Relaxed structures from a DFT study of Ti on Ir's site at the 1/2⟨110⟩ edge dislocation in Ir (Fm-3m)

They can include metastable forms and reference structures, such as a clean host or a free molecule. Learned potentials proposed many of the starting structures, and made any amorphous part.

The defect in the dipole's cell (Ir743Ti), relaxed in PBEsol with the first 506 atoms held:
744
Lattice="42.242 0 0 0.0701 26.5451 2.3458 0 0 9.383" pbc="T T T"
Ir 19.674 1.133 0.743
Ir 2.668 1.22 0.73
Ir 16.853 1.278 0.72
Ir 5.489 1.352 0.706
Ir 8.315 1.439 0.677
Ir 11.181 1.449 0.669
Ir 14.026 1.4 0.69
Ir 28.224 7.383 0.734
Ir 30.926 7.353 0.733
Ir 33.63 7.372 0.733
Ir 36.332 7.435 0.734
Ir 25.526 7.457 0.736
Ir 39.026 7.532 0.736
Ir 22.84 7.565 0.741
Ir 41.702 7.654 0.747
Ir 42.103 1.085 0.75
Ir 20.177 7.7 0.76
Ir 2.107 7.796 0.775
Ir 17.555 7.863 0.803
Ir 4.707 7.96 0.83
Ir 7.276 8.044 0.896
Ir 9.841 8.022 0.949
Ir 12.414 8.031 0.931
Ir 14.977 8.009 0.867
Ir 6.8 3.602 1.431
Ir 9.733 3.622 1.377
Ir 12.665 3.618 1.392
Ir 23.969 3.109 1.533
Ir 37.836 3.08 1.538
Ir 21.181 3.238 1.515
Ir 40.616 3.198 1.523
Ir 1.162 3.329 1.503
Ir 18.383 3.382 1.49
Ir 3.962 3.468 1.474
Ir 15.565 3.534 1.456
Ir 26.924 9.634 1.507
Ir 29.598 9.582 1.502
Ir 32.273 9.576 1.502
Ir 34.949 9.616 1.505
Ir 24.257 9.728 1.515
Ir 37.622 9.698 1.511
Ir 40.283 9.813 1.522
Ir 0.686 9.95 1.541
Ir 21.604 9.854 1.529
Ir 18.97 10.005 1.554
Ir 3.313 10.1 1.57
Ir 5.931 10.223 1.606
Ir 13.737 10.248 1.623
Ir 16.351 10.158 1.589
Ir 8.541 10.271 1.633
Ir 11.137 10.272 1.638
Ir 0.492 16.664 1.564
Ir 19.172 16.71 1.567
Ir 3.149 16.787 1.577
Ir 16.514 16.827 1.579
Ir 5.818 16.881 1.584
Ir 8.494 16.936 1.588
Ir 11.169 16.945 1.59
Ir 13.844 16.908 1.586
Ir 8.284 5.759 2.011
Ir 11.192 5.761 1.983
Ir 14.15 5.728 2.069
Ir 17.116 5.632 2.23
Ir 5.264 5.703 2.182
Ir 30.916 5.138 2.314
Ir 25.435 5.249 2.306
Ir 28.178 5.171 2.312
Ir 33.652 5.159 2.313
Ir 36.393 5.227 2.308
Ir 39.138 5.327 2.3
Ir 22.684 5.359 2.296
Ir 41.892 5.447 2.288
Ir 19.923 5.49 2.277
Ir 2.424 5.579 2.26
Ir 22.99 12.017 2.301
Ir 38.904 11.98 2.296
Ir 41.544 12.115 2.315
Ir 20.355 12.164 2.323
Ir 1.937 12.261 2.339
Ir 21.048 25.434 2.341
Ir 40.864 25.39 2.347
Ir 1.424 25.523 2.329
Ir 4.221 25.648 2.309
Ir 18.241 25.573 2.321
Ir 7.017 25.749 2.291
Ir 15.44 25.696 2.301
Ir 9.823 25.798 2.282
Ir 12.638 25.779 2.285
Ir 17.726 12.317 2.352
Ir 4.569 12.395 2.368
Ir 15.094 12.433 2.383
Ir 7.204 12.476 2.398
Ir 9.835 12.503 2.415
Ir 12.462 12.49 2.409
Ir 1.739 18.95 2.353
Ir 17.926 18.993 2.353
Ir 4.428 19.056 2.357
Ir 7.128 19.131 2.358
Ir 15.235 19.091 2.356
Ir 9.832 19.166 2.358
Ir 12.534 19.152 2.358
Ir 6.901 1.404 3.036
Ir 12.611 1.437 3.022
Ir 9.741 1.451 3.015
Ir 40.702 1.019 3.105
Ir 21.08 1.062 3.099
Ir 1.263 1.153 3.086
Ir 18.266 1.205 3.077
Ir 4.078 1.289 3.065
Ir 15.44 1.345 3.052
Ir 26.874 7.415 3.08
Ir 29.575 7.362 3.079
Ir 32.278 7.357 3.079
Ir 34.981 7.399 3.079
Ir 24.181 7.507 3.083
Ir 37.68 7.48 3.08
Ir 21.505 7.63 3.094
Ir 40.367 7.59 3.086
Ir 0.788 7.722 3.104
Ir 18.86 7.777 3.123
Ir 3.413 7.877 3.145
Ir 21.742 14.33 3.109
Ir 40.161 14.284 3.102
Ir 0.554 14.429 3.126
Ir 19.109 14.479 3.132
Ir 3.196 14.561 3.144
Ir 16.465 14.604 3.149
Ir 0.226 21.094 3.146
Ir 19.435 21.139 3.143
Ir 2.979 21.211 3.135
Ir 5.723 21.307 3.128
Ir 13.938 21.339 3.125
Ir 16.682 21.254 3.132
Ir 8.463 21.368 3.123
Ir 11.2 21.38 3.123
Ir 16.264 7.949 3.179
Ir 5.994 8.019 3.209
Ir 13.695 8.034 3.247
Ir 5.849 14.661 3.157
Ir 8.505 14.715 3.168
Ir 11.159 14.723 3.171
Ir 13.813 14.687 3.163
Ir 8.557 8.041 3.273
Ir 11.129 8.018 3.297
Ir 8.262 3.624 3.741
Ir 11.193 3.619 3.722
Ir 19.783 3.308 3.849
Ir 2.56 3.398 3.836
Ir 5.374 3.54 3.803
Ir 16.979 3.456 3.82
Ir 14.134 3.597 3.773
Ir 28.261 9.602 3.85
Ir 30.936 9.573 3.847
Ir 33.611 9.59 3.849
Ir 39.225 3.137 3.877
Ir 22.576 3.172 3.871
Ir 42.009 3.262 3.859
Ir 25.59 9.676 3.856
Ir 36.286 9.652 3.853
Ir 22.928 9.787 3.867
Ir 38.954 9.752 3.861
Ir 20.285 9.927 3.886
Ir 41.608 9.879 3.876
Ir 2.001 10.024 3.9
Ir 17.659 10.085 3.916
Ir 4.623 10.17 3.934
Ir 20.495 16.641 3.904
Ir 41.413 16.594 3.9
Ir 1.818 16.728 3.917
Ir 4.482 16.838 3.927
Ir 17.845 16.773 3.92
Ir 7.156 16.914 3.933
Ir 9.832 16.946 3.935
Ir 12.507 16.933 3.934
Ir 15.18 16.873 3.929
Ir 1.507 23.342 3.911
Ir 18.154 23.39 3.906
Ir 4.286 23.459 3.897
Ir 7.058 23.548 3.886
Ir 15.374 23.501 3.892
Ir 9.83 23.593 3.882
Ir 12.601 23.575 3.884
Ir 15.043 10.213 3.953
Ir 7.238 10.257 3.968
Ir 9.84 10.274 3.984
Ir 12.435 10.265 3.979
Ir 9.744 5.763 4.33
Ir 6.777 5.737 4.43
Ir 12.648 5.752 4.35
Ir 15.676 5.691 4.517
Ir 24.061 5.301 4.647
Ir 37.765 5.274 4.65
Ir 21.305 5.423 4.634
Ir 40.514 5.385 4.641
Ir 1.031 5.513 4.623
Ir 3.833 5.646 4.58
Ir 18.526 5.561 4.604
Ir 37.58 11.921 4.634
Ir 24.311 11.953 4.638
Ir 5.619 25.703 4.646
Ir 14.04 25.745 4.637
Ir 8.418 25.781 4.63
Ir 11.232 25.798 4.628
Ir 29.547 5.148 4.66
Ir 32.284 5.142 4.66
Ir 26.807 5.205 4.655
Ir 35.022 5.188 4.657
Ir 40.225 12.045 4.651
Ir 21.671 12.089 4.657
Ir 0.62 12.187 4.672
Ir 19.04 12.241 4.683
Ir 3.253 12.332 4.699
Ir 5.886 12.443 4.729
Ir 16.41 12.382 4.713
Ir 13.778 12.468 4.744
Ir 0.401 18.888 4.692
Ir 19.265 18.933 4.693
Ir 3.081 19.006 4.701
Ir 16.582 19.046 4.701
Ir 5.777 19.098 4.703
Ir 13.885 19.127 4.703
Ir 8.48 19.154 4.704
Ir 11.183 19.165 4.704
Ir 19.644 25.504 4.677
Ir 42.266 25.457 4.684
Ir 2.823 25.587 4.665
Ir 16.84 25.638 4.656
Ir 8.52 12.495 4.755
Ir 11.148 12.501 4.761
Ir 19.675 1.132 5.434
Ir 42.103 1.085 5.442
Ir 2.668 1.22 5.422
Ir 16.853 1.279 5.411
Ir 5.489 1.353 5.398
Ir 8.315 1.439 5.369
Ir 11.181 1.449 5.36
Ir 14.027 1.4 5.381
Ir 28.224 7.383 5.425
Ir 30.926 7.353 5.424
Ir 33.63 7.372 5.425
Ir 36.332 7.435 5.425
Ir 25.526 7.457 5.427
Ir 39.026 7.532 5.428
Ir 22.84 7.565 5.433
Ir 41.702 7.653 5.439
Ir 20.177 7.7 5.451
Ir 2.107 7.796 5.467
Ir 17.555 7.863 5.494
Ir 4.706 7.96 5.521
Ir 20.427 14.406 5.467
Ir 41.478 14.357 5.46
Ir 1.874 14.498 5.481
Ir 17.789 14.546 5.487
Ir 4.521 14.617 5.497
Ir 7.177 14.694 5.509
Ir 9.832 14.725 5.517
Ir 12.485 14.711 5.514
Ir 15.139 14.652 5.502
Ir 1.604 21.155 5.486
Ir 18.057 21.2 5.483
Ir 4.352 21.263 5.477
Ir 7.094 21.343 5.471
Ir 15.309 21.3 5.474
Ir 9.832 21.38 5.468
Ir 12.568 21.366 5.469
Ir 7.276 8.044 5.588
Ir 9.841 8.022 5.641
Ir 12.414 8.031 5.622
Ir 14.977 8.009 5.559
Ir 15.564 3.534 6.148
Ir 6.8 3.602 6.122
Ir 9.733 3.622 6.068
Ir 12.665 3.618 6.084
Ir 23.969 3.109 6.225
Ir 37.836 3.08 6.229
Ir 21.181 3.238 6.207
Ir 40.616 3.198 6.214
Ir 1.162 3.329 6.194
Ir 18.384 3.381 6.181
Ir 3.962 3.468 6.166
Ir 26.924 9.634 6.198
Ir 29.598 9.582 6.194
Ir 32.273 9.576 6.193
Ir 34.949 9.616 6.197
Ir 24.257 9.728 6.206
Ir 37.622 9.698 6.203
Ir 40.283 9.813 6.213
Ir 0.686 9.95 6.232
Ir 21.604 9.854 6.221
Ir 18.97 10.005 6.245
Ir 2.897 23.403 6.249
Ir 16.763 23.449 6.244
Ir 5.673 23.508 6.236
Ir 13.988 23.544 6.232
Ir 8.444 23.577 6.229
Ir 11.215 23.592 6.228
Ir 3.313 10.1 6.262
Ir 5.931 10.223 6.298
Ir 13.737 10.248 6.314
Ir 16.351 10.158 6.28
Ir 8.541 10.271 6.324
Ir 11.137 10.272 6.33
Ir 0.492 16.664 6.256
Ir 19.172 16.71 6.259
Ir 3.149 16.787 6.269
Ir 16.514 16.827 6.271
Ir 5.818 16.881 6.276
Ir 8.494 16.936 6.28
Ir 11.169 16.945 6.281
Ir 13.844 16.908 6.277
Ir 0.115 23.28 6.266
Ir 19.548 23.326 6.261
Ir 8.284 5.759 6.702
Ir 11.192 5.761 6.675
Ir 14.15 5.728 6.76
Ir 17.116 5.632 6.922
Ir 5.264 5.703 6.873
Ir 30.916 5.138 7.006
Ir 25.435 5.249 6.998
Ir 28.178 5.17 7.004
Ir 33.652 5.159 7.005
Ir 36.393 5.227 7
Ir 39.138 5.327 6.992
Ir 22.684 5.359 6.987
Ir 41.892 5.447 6.98
Ir 19.923 5.49 6.968
Ir 2.424 5.579 6.952
Ir 22.99 12.017 6.993
Ir 38.904 11.98 6.988
Ir 41.544 12.115 7.006
Ir 20.355 12.164 7.015
Ir 1.936 12.261 7.031
Ir 17.726 12.317 7.043
Ir 1.739 18.95 7.044
Ir 17.926 18.993 7.044
Ir 4.428 19.056 7.048
Ir 7.128 19.131 7.049
Ir 15.235 19.091 7.048
Ir 9.832 19.166 7.05
Ir 12.534 19.152 7.049
Ir 21.048 25.434 7.033
Ir 40.864 25.39 7.039
Ir 1.424 25.523 7.02
Ir 4.221 25.648 7.001
Ir 18.241 25.573 7.013
Ir 7.017 25.749 6.983
Ir 15.441 25.696 6.992
Ir 9.823 25.798 6.973
Ir 12.638 25.779 6.977
Ir 4.569 12.395 7.059
Ir 15.094 12.433 7.075
Ir 7.204 12.476 7.089
Ir 9.835 12.503 7.106
Ir 12.462 12.49 7.101
Ir 15.44 1.345 7.743
Ir 6.901 1.405 7.728
Ir 12.611 1.437 7.714
Ir 9.741 1.451 7.706
Ir 40.702 1.019 7.797
Ir 21.08 1.062 7.791
Ir 1.264 1.153 7.778
Ir 18.266 1.205 7.769
Ir 4.078 1.289 7.756
Ir 26.874 7.415 7.772
Ir 29.575 7.362 7.77
Ir 32.278 7.357 7.77
Ir 34.981 7.399 7.771
Ir 24.181 7.507 7.775
Ir 37.68 7.48 7.772
Ir 21.505 7.63 7.786
Ir 40.367 7.59 7.777
Ir 0.788 7.722 7.796
Ir 18.86 7.777 7.815
Ir 3.413 7.877 7.837
Ir 21.742 14.33 7.801
Ir 40.161 14.284 7.794
Ir 0.554 14.429 7.817
Ir 19.109 14.479 7.824
Ir 3.196 14.561 7.835
Ir 16.465 14.604 7.841
Ir 5.849 14.661 7.849
Ir 0.226 21.094 7.838
Ir 19.435 21.139 7.835
Ir 2.979 21.211 7.827
Ir 5.723 21.307 7.819
Ir 13.938 21.339 7.817
Ir 16.682 21.254 7.824
Ir 8.463 21.368 7.815
Ir 11.2 21.38 7.814
Ir 16.264 7.949 7.87
Ir 5.994 8.019 7.9
Ir 13.695 8.034 7.938
Ir 8.505 14.715 7.86
Ir 11.159 14.723 7.863
Ir 13.813 14.687 7.855
Ir 8.558 8.041 7.964
Ir 11.129 8.018 7.988
Ir 8.262 3.625 8.433
Ir 11.194 3.619 8.413
Ir 19.783 3.308 8.541
Ir 2.56 3.398 8.527
Ir 5.374 3.54 8.494
Ir 16.979 3.456 8.511
Ir 14.134 3.597 8.465
Ir 28.261 9.602 8.542
Ir 30.935 9.573 8.539
Ir 33.611 9.59 8.54
Ir 25.59 9.676 8.547
Ir 36.286 9.652 8.545
Ir 39.225 3.137 8.568
Ir 22.576 3.172 8.562
Ir 42.009 3.262 8.551
Ir 22.928 9.787 8.558
Ir 38.954 9.752 8.553
Ir 20.285 9.927 8.577
Ir 41.608 9.879 8.567
Ir 2.001 10.024 8.591
Ir 17.659 10.085 8.608
Ir 4.623 10.17 8.625
Ir 15.043 10.213 8.644
Ir 20.495 16.641 8.596
Ir 41.413 16.594 8.592
Ir 1.818 16.728 8.609
Ir 4.482 16.838 8.619
Ir 17.845 16.773 8.612
Ir 7.156 16.914 8.624
Ir 9.832 16.946 8.627
Ir 12.507 16.933 8.625
Ir 15.18 16.873 8.62
Ir 1.507 23.342 8.603
Ir 18.154 23.39 8.598
Ir 4.286 23.459 8.588
Ir 7.058 23.548 8.577
Ir 15.374 23.501 8.583
Ir 9.83 23.593 8.574
Ir 12.601 23.575 8.575
Ir 7.238 10.257 8.659
Ir 9.84 10.274 8.675
Ir 12.435 10.265 8.671
Ir 9.744 5.764 9.022
Ir 12.648 5.752 9.041
Ir 6.776 5.737 9.122
Ir 15.676 5.691 9.209
Ir 26.807 5.205 9.347
Ir 35.022 5.188 9.348
Ir 24.061 5.301 9.339
Ir 37.765 5.274 9.342
Ir 21.305 5.423 9.326
Ir 40.515 5.385 9.332
Ir 1.031 5.513 9.315
Ir 3.833 5.646 9.271
Ir 18.526 5.561 9.295
Ir 37.58 11.921 9.326
Ir 24.311 11.953 9.33
Ir 40.225 12.045 9.342
Ir 21.671 12.089 9.349
Ir 16.84 25.638 9.348
Ir 5.619 25.703 9.337
Ir 14.04 25.745 9.329
Ir 8.418 25.781 9.322
Ir 11.232 25.798 9.319
Ir 29.547 5.148 9.351
Ir 32.284 5.142 9.352
Ir 0.62 12.187 9.363
Ir 19.04 12.241 9.374
Ir 3.253 12.332 9.39
Ir 5.886 12.443 9.421
Ir 16.41 12.382 9.404
Ir 8.52 12.495 9.446
Ir 13.777 12.468 9.436
Ir 0.401 18.888 9.384
Ir 19.265 18.933 9.385
Ir 3.081 19.006 9.393
Ir 16.582 19.046 9.392
Ir 5.777 19.098 9.395
Ir 13.885 19.127 9.395
Ir 8.48 19.154 9.395
Ir 11.183 19.165 9.395
Ir 19.644 25.504 9.369
Ir 42.266 25.457 9.375
Ir 2.823 25.587 9.356
Ir 11.148 12.501 9.452
Ir 20.427 14.406 10.159
Ir 41.478 14.357 10.152
Ir 1.874 14.498 10.172
Ir 17.789 14.546 10.179
Ir 4.521 14.617 10.188
Ir 7.177 14.694 10.201
Ir 9.832 14.725 10.209
Ir 12.485 14.711 10.206
Ir 15.139 14.652 10.194
Ir 1.604 21.155 10.178
Ir 18.057 21.2 10.175
Ir 4.352 21.263 10.168
Ir 7.094 21.343 10.162
Ir 15.309 21.3 10.166
Ir 9.832 21.38 10.16
Ir 12.568 21.366 10.161
Ir 2.897 23.403 10.941
Ir 16.763 23.449 10.936
Ir 5.673 23.508 10.928
Ir 13.988 23.544 10.924
Ir 8.444 23.577 10.92
Ir 11.215 23.592 10.92
Ir 0.115 23.28 10.957
Ir 19.548 23.326 10.952
Ir 30.897 0.716 0.81
Ir 33.704 0.746 0.799
Ir 28.091 0.759 0.796
Ir 36.507 0.835 0.787
Ir 25.285 0.861 0.783
Ir 22.483 0.993 0.763
Ir 39.303 0.955 0.768
Ir 26.748 3.003 1.546
Ir 35.062 2.984 1.548
Ir 29.658 16.246 1.463
Ir 32.25 16.24 1.462
Ir 27.052 16.294 1.481
Ir 34.856 16.273 1.477
Ir 24.436 16.41 1.515
Ir 37.473 16.373 1.51
Ir 40.096 16.522 1.542
Ir 21.813 16.567 1.547
Ir 29.52 2.936 1.555
Ir 32.292 2.93 1.555
Ir 30.959 18.579 2.097
Ir 28.397 18.477 2.18
Ir 33.522 18.468 2.173
Ir 36.092 18.52 2.24
Ir 25.827 18.551 2.247
Ir 28.289 11.824 2.272
Ir 30.942 11.795 2.266
Ir 33.596 11.811 2.27
Ir 25.636 11.899 2.286
Ir 36.253 11.874 2.283
Ir 23.237 18.718 2.308
Ir 38.678 18.675 2.302
Ir 41.313 18.821 2.337
Ir 20.597 18.866 2.339
Ir 29.538 25.069 2.417
Ir 32.382 25.064 2.418
Ir 35.232 25.129 2.393
Ir 26.689 25.151 2.388
Ir 23.864 25.289 2.365
Ir 38.053 25.254 2.369
Ir 29.637 14.029 3.028
Ir 32.261 14.023 3.027
Ir 27.003 14.072 3.049
Ir 34.895 14.053 3.044
Ir 26.69 0.799 3.136
Ir 35.104 0.779 3.139
Ir 23.882 0.926 3.119
Ir 37.907 0.893 3.124
Ir 37.529 14.146 3.075
Ir 24.371 14.18 3.081
Ir 29.49 0.729 3.15
Ir 32.305 0.722 3.152
Ir 36.926 20.829 3.217
Ir 24.969 20.861 3.205
Ir 22.194 21.007 3.165
Ir 39.707 20.965 3.17
Ir 28.029 20.776 3.412
Ir 33.866 20.762 3.419
Ti 30.948 20.724 3.457
Ir 25.745 16.343 3.842
Ir 28.361 16.265 3.81
Ir 30.955 16.269 3.806
Ir 33.548 16.253 3.807
Ir 36.163 16.314 3.837
Ir 30.906 2.921 3.902
Ir 25.364 3.046 3.884
Ir 28.132 2.964 3.898
Ir 33.679 2.951 3.9
Ir 36.444 3.023 3.888
Ir 38.782 16.447 3.873
Ir 23.127 16.489 3.878
Ir 40.964 23.215 3.93
Ir 20.942 23.259 3.925
Ir 26.558 22.95 3.979
Ir 35.35 22.925 3.987
Ir 23.74 23.117 3.953
Ir 38.169 23.079 3.958
Ir 29.544 22.877 4.058
Ir 32.361 22.872 4.058
Ir 29.664 18.53 4.489
Ir 32.254 18.53 4.482
Ir 34.811 18.477 4.549
Ir 29.616 11.802 4.613
Ir 32.269 11.796 4.612
Ir 34.925 11.836 4.622
Ir 26.962 11.855 4.624
Ir 27.109 18.496 4.556
Ir 24.537 18.631 4.626
Ir 37.382 18.591 4.619
Ir 39.992 18.749 4.669
Ir 21.921 18.794 4.672
Ir 28.077 25.118 4.747
Ir 25.275 25.217 4.72
Ir 36.644 25.187 4.725
Ir 39.463 25.325 4.703
Ir 22.451 25.365 4.698
Ir 30.96 25.069 4.775
Ir 33.844 25.104 4.751
Ir 28.32 14.041 5.381
Ir 30.949 14.018 5.367
Ir 33.577 14.028 5.378
Ir 25.687 14.119 5.41
Ir 36.212 14.091 5.405
Ir 38.845 14.212 5.434
Ir 23.057 14.253 5.441
Ir 30.896 0.707 5.499
Ir 33.709 0.749 5.497
Ir 28.086 0.762 5.495
Ir 36.508 0.835 5.479
Ir 25.285 0.861 5.475
Ir 22.483 0.993 5.455
Ir 39.304 0.955 5.461
Ir 23.593 20.938 5.535
Ir 38.305 20.899 5.541
Ir 41.092 21.03 5.5
Ir 20.811 21.075 5.496
Ir 26.439 20.811 5.613
Ir 35.43 20.791 5.638
Ir 29.546 20.763 5.817
Ir 32.365 20.757 5.815
Ir 29.522 2.936 6.245
Ir 32.29 2.929 6.245
Ir 26.747 3.002 6.239
Ir 35.063 2.984 6.242
Ir 29.66 16.246 6.154
Ir 32.249 16.242 6.152
Ir 27.052 16.292 6.17
Ir 34.856 16.271 6.165
Ir 24.437 16.41 6.208
Ir 37.472 16.373 6.202
Ir 40.096 16.521 6.234
Ir 21.813 16.567 6.239
Ir 28.001 22.896 6.34
Ir 33.897 22.887 6.349
Ir 25.147 23.042 6.313
Ir 36.76 23.008 6.318
Ir 39.57 23.147 6.288
Ir 22.338 23.189 6.283
Ir 30.959 22.905 6.421
Ir 30.959 18.513 6.821
Ir 25.828 18.548 6.941
Ir 28.394 18.481 6.86
Ir 33.527 18.473 6.854
Ir 36.092 18.517 6.932
Ir 28.288 11.822 6.963
Ir 30.942 11.795 6.956
Ir 33.597 11.809 6.962
Ir 25.635 11.897 6.977
Ir 36.253 11.872 6.974
Ir 23.235 18.715 6.998
Ir 38.68 18.672 6.993
Ir 41.312 18.822 7.029
Ir 20.598 18.867 7.031
Ir 29.505 25.069 7.1
Ir 32.415 25.066 7.104
Ir 35.229 25.129 7.089
Ir 26.692 25.151 7.084
Ir 23.861 25.292 7.053
Ir 38.055 25.256 7.058
Ir 29.635 14.024 7.718
Ir 32.262 14.018 7.717
Ir 27.004 14.073 7.74
Ir 34.894 14.053 7.735
Ir 29.494 0.728 7.843
Ir 32.3 0.721 7.844
Ir 26.687 0.804 7.83
Ir 35.108 0.784 7.834
Ir 23.884 0.926 7.811
Ir 37.905 0.894 7.816
Ir 37.529 14.145 7.766
Ir 24.372 14.179 7.772
Ir 36.869 20.839 7.934
Ir 25.024 20.871 7.922
Ir 22.197 21.006 7.854
Ir 39.704 20.964 7.858
Ir 27.9 20.774 8.043
Ir 33.977 20.762 8.063
Ir 30.957 20.762 8.16
Ir 30.955 16.244 8.497
Ir 25.744 16.34 8.535
Ir 28.356 16.266 8.504
Ir 33.552 16.254 8.501
Ir 36.164 16.312 8.529
Ir 30.906 2.926 8.592
Ir 28.135 2.963 8.588
Ir 33.675 2.95 8.589
Ir 36.449 3.029 8.581
Ir 25.359 3.052 8.578
Ir 38.783 16.446 8.564
Ir 23.126 16.488 8.57
Ir 23.742 23.113 8.642
Ir 38.166 23.075 8.647
Ir 40.965 23.214 8.621
Ir 20.941 23.259 8.616
Ir 29.438 22.869 8.737
Ir 32.463 22.87 8.744
Ir 26.566 22.975 8.685
Ir 35.34 22.95 8.692
Ir 29.672 18.492 9.174
Ir 32.248 18.49 9.171
Ir 34.812 18.476 9.248
Ir 29.616 11.804 9.304
Ir 32.269 11.797 9.303
Ir 34.924 11.839 9.314
Ir 26.963 11.858 9.316
Ir 27.108 18.494 9.255
Ir 24.535 18.626 9.316
Ir 37.383 18.587 9.309
Ir 21.923 18.796 9.364
Ir 39.99 18.751 9.36
Ir 28.11 25.101 9.449
Ir 30.958 25.061 9.426
Ir 25.271 25.222 9.413
Ir 36.647 25.192 9.418
Ir 39.459 25.323 9.394
Ir 22.455 25.363 9.389
Ir 33.813 25.088 9.453
Ir 28.32 14.045 10.074
Ir 30.949 14.017 10.062
Ir 33.577 14.032 10.071
Ir 25.687 14.118 10.102
Ir 36.212 14.091 10.097
Ir 38.845 14.212 10.126
Ir 23.057 14.253 10.133
Ir 23.591 20.933 10.214
Ir 38.309 20.895 10.22
Ir 41.093 21.03 10.191
Ir 20.81 21.074 10.188
Ir 26.523 20.821 10.354
Ir 35.362 20.799 10.372
Ir 29.469 20.745 10.476
Ir 32.432 20.74 10.48
Ir 25.146 23.034 11.003
Ir 36.763 23.001 11.009
Ir 39.568 23.146 10.978
Ir 22.34 23.188 10.973
Ir 28.048 22.908 11.087
Ir 30.953 22.866 11.084
Ir 33.856 22.896 11.095
